Relaxed surfaces of PbAg2Te3 (Immm)

Miller indices refer to the conventional cell with roughly a = 4.3 Å, b = 12.8 Å, c = 6.0 Å. A slab's termination, or an adsorbate's site, needn't be the most stable one. Unless it was free, the lattice is the bulk crystal's, which may come from another functional.

A (001) slab (6 Ag, 3 Pb and 9 Te atoms), relaxed in r2SCAN+rVV10 with the first 6 atoms held:
18
Lattice="4.2337 0 0 0 12.6181 0 0 0 20.515" pbc="T T F"
Te 0 0 10.257
Ag 2.117 2.024 10.257
Te 0 4.001 10.257
Pb 2.117 6.309 10.257
Te 0 8.617 10.257
Ag 2.117 10.594 10.257
Te 2.117 6.309 7.045
Pb 0 0 7.19
Te 2.117 2.376 7.275
Te 2.117 10.242 7.275
Ag 0 4.351 7.389
Ag 0 8.267 7.389
Ag 0 4.351 13.126
Ag 0 8.267 13.126
Te 2.117 2.376 13.24
Te 2.117 10.242 13.24
Pb 0 0 13.325
Te 2.117 6.309 13.47

A (001) slab with H added as an adsorbate (12 Ag, 1 H, 6 Pb and 18 Te atoms), relaxed in r2SCAN+rVV10 with the first 24 atoms held:
37
Lattice="8.4675 0 0 0 12.6181 0 0 0 20.515" pbc="T T F"
Te 2.117 6.309 5.795
Te 6.351 6.309 5.795
Pb 0 0 5.94
Pb 4.234 0 5.94
Te 2.117 2.376 6.025
Te 6.351 2.376 6.025
Te 2.117 10.242 6.025
Te 6.351 10.242 6.025
Ag 0 4.351 6.139
Ag 4.234 4.351 6.139
Ag 0 8.267 6.139
Ag 4.234 8.267 6.139
Te 0 0 9.007
Te 4.234 0 9.007
Ag 2.117 2.024 9.007
Ag 6.351 2.024 9.007
Te 0 4.001 9.007
Te 4.234 4.001 9.007
Pb 2.117 6.309 9.007
Pb 6.351 6.309 9.007
Te 0 8.617 9.007
Te 4.234 8.617 9.007
Ag 2.117 10.594 9.007
Ag 6.351 10.594 9.007
Ag 0.04 4.383 11.885
Ag 4.194 4.383 11.885
Ag 4.243 8.273 11.872
Ag 8.458 8.273 11.872
Te 2.117 2.314 12.028
Te 6.351 10.218 12.033
Te 2.117 10.267 12.065
Pb 0.062 12.541 12.059
Pb 4.171 12.541 12.059
Te 2.117 6.336 12.214
Te 6.351 6.349 12.218
Te 6.351 2.519 12.267
H 6.351 2.368 13.937

A (001) slab with H added as an adsorbate (12 Ag, 1 H, 6 Pb and 18 Te atoms), relaxed in r2SCAN+rVV10 with the first 24 atoms held:
37
Lattice="8.4675 0 0 0 12.6181 0 0 0 20.515" pbc="T T F"
Te 2.117 6.309 5.795
Te 6.351 6.309 5.795
Pb 0 0 5.94
Pb 4.234 0 5.94
Te 2.117 2.376 6.025
Te 6.351 2.376 6.025
Te 2.117 10.242 6.025
Te 6.351 10.242 6.025
Ag 0 4.351 6.139
Ag 4.234 4.351 6.139
Ag 0 8.267 6.139
Ag 4.234 8.267 6.139
Te 0 0 9.007
Te 4.234 0 9.007
Ag 2.117 2.024 9.007
Ag 6.351 2.024 9.007
Te 0 4.001 9.007
Te 4.234 4.001 9.007
Pb 2.117 6.309 9.007
Pb 6.351 6.309 9.007
Te 0 8.617 9.007
Te 4.234 8.617 9.007
Ag 2.117 10.594 9.007
Ag 6.351 10.594 9.007
H 2.117 2.148 10.937
Ag 4.247 4.344 11.901
Ag 8.454 4.344 11.901
Ag 0.005 8.251 11.868
Ag 4.228 8.251 11.868
Te 6.351 2.301 11.981
Te 2.117 10.183 12.019
Te 6.351 10.283 12.078
Pb 4.287 12.532 12.078
Pb 8.414 12.532 12.078
Te 2.117 6.323 12.209
Te 6.351 6.319 12.205
Te 2.117 2.532 12.622

A (001) slab with CO added as an adsorbate (12 Ag, 1 C, 1 O, 6 Pb and 18 Te atoms), relaxed in r2SCAN+rVV10 with the first 24 atoms held:
38
Lattice="8.4675 0 0 0 12.6181 0 0 0 20.515" pbc="T T F"
Te 2.117 6.309 5.795
Te 6.351 6.309 5.795
Pb 0 0 5.94
Pb 4.234 0 5.94
Te 2.117 2.376 6.025
Te 6.351 2.376 6.025
Te 2.117 10.242 6.025
Te 6.351 10.242 6.025
Ag 0 4.351 6.139
Ag 4.234 4.351 6.139
Ag 0 8.267 6.139
Ag 4.234 8.267 6.139
Te 0 0 9.007
Te 4.234 0 9.007
Ag 2.117 2.024 9.007
Ag 6.351 2.024 9.007
Te 0 4.001 9.007
Te 4.234 4.001 9.007
Pb 2.117 6.309 9.007
Pb 6.351 6.309 9.007
Te 0 8.617 9.007
Te 4.234 8.617 9.007
Ag 2.117 10.594 9.007
Ag 6.351 10.594 9.007
Ag 0.009 4.275 11.796
Ag 4.24 4.29 11.87
Ag 0.001 8.182 11.892
Ag 4.235 8.369 11.936
Te 2.191 2.225 11.986
Te 6.291 2.229 11.986
Te 2.076 10.156 12.042
Te 6.389 10.163 12.043
Pb 0.003 0.02 12.073
Pb 4.24 12.546 12.066
Te 2.257 6.413 12.194
Te 6.216 6.417 12.197
C 0.005 4.449 13.996
O 0.018 4.473 15.124

A (001) slab with CO added as an adsorbate (12 Ag, 1 C, 1 O, 6 Pb and 18 Te atoms), relaxed in r2SCAN+rVV10 with the first 24 atoms held:
38
Lattice="8.4675 0 0 0 12.6181 0 0 0 20.515" pbc="T T F"
Te 2.117 6.309 5.795
Te 6.351 6.309 5.795
Pb 0 0 5.94
Pb 4.234 0 5.94
Te 2.117 2.376 6.025
Te 6.351 2.376 6.025
Te 2.117 10.242 6.025
Te 6.351 10.242 6.025
Ag 0 4.351 6.139
Ag 4.234 4.351 6.139
Ag 0 8.267 6.139
Ag 4.234 8.267 6.139
Te 0 0 9.007
Te 4.234 0 9.007
Ag 2.117 2.024 9.007
Ag 6.351 2.024 9.007
Te 0 4.001 9.007
Te 4.234 4.001 9.007
Pb 2.117 6.309 9.007
Pb 6.351 6.309 9.007
Te 0 8.617 9.007
Te 4.234 8.617 9.007
Ag 2.117 10.594 9.007
Ag 6.351 10.594 9.007
Ag 0 4.34 11.876
Ag 4.234 4.333 11.876
Ag 0 8.27 11.871
Ag 4.234 8.283 11.871
Te 2.113 2.375 12.024
Te 6.354 2.375 12.024
Te 2.111 10.25 12.013
Te 6.357 10.25 12.013
Pb 0 0.005 12.068
Pb 4.234 12.617 12.089
Te 2.122 6.306 12.198
Te 6.345 6.306 12.198
C 4.234 11.351 15.009
O 4.234 10.538 15.788

A (001) slab (12 Ag, 6 Pb and 18 Te atoms), relaxed in r2SCAN+rVV10 with the first 24 atoms held:
36
Lattice="8.4675 0 0 0 12.6181 0 0 0 20.515" pbc="T T F"
Te 2.117 6.309 5.795
Te 6.351 6.309 5.795
Pb 0 0 5.94
Pb 4.234 0 5.94
Te 2.117 2.376 6.025
Te 6.351 2.376 6.025
Te 2.117 10.242 6.025
Te 6.351 10.242 6.025
Ag 0 4.351 6.139
Ag 4.234 4.351 6.139
Ag 0 8.267 6.139
Ag 4.234 8.267 6.139
Te 0 0 9.007
Te 4.234 0 9.007
Ag 2.117 2.024 9.007
Ag 6.351 2.024 9.007
Te 0 4.001 9.007
Te 4.234 4.001 9.007
Pb 2.117 6.309 9.007
Pb 6.351 6.309 9.007
Te 0 8.617 9.007
Te 4.234 8.617 9.007
Ag 2.117 10.594 9.007
Ag 6.351 10.594 9.007
Ag 0.001 4.335 11.87
Ag 4.233 4.334 11.875
Ag -0.001 8.276 11.871
Ag 4.235 8.278 11.873
Te 2.117 2.365 12.014
Te 6.351 2.367 12.014
Te 2.117 10.248 12.011
Te 6.35 10.249 12.012
Pb 0 12.615 12.069
Pb 4.234 12.616 12.07
Te 2.119 6.305 12.196
Te 6.348 6.303 12.197
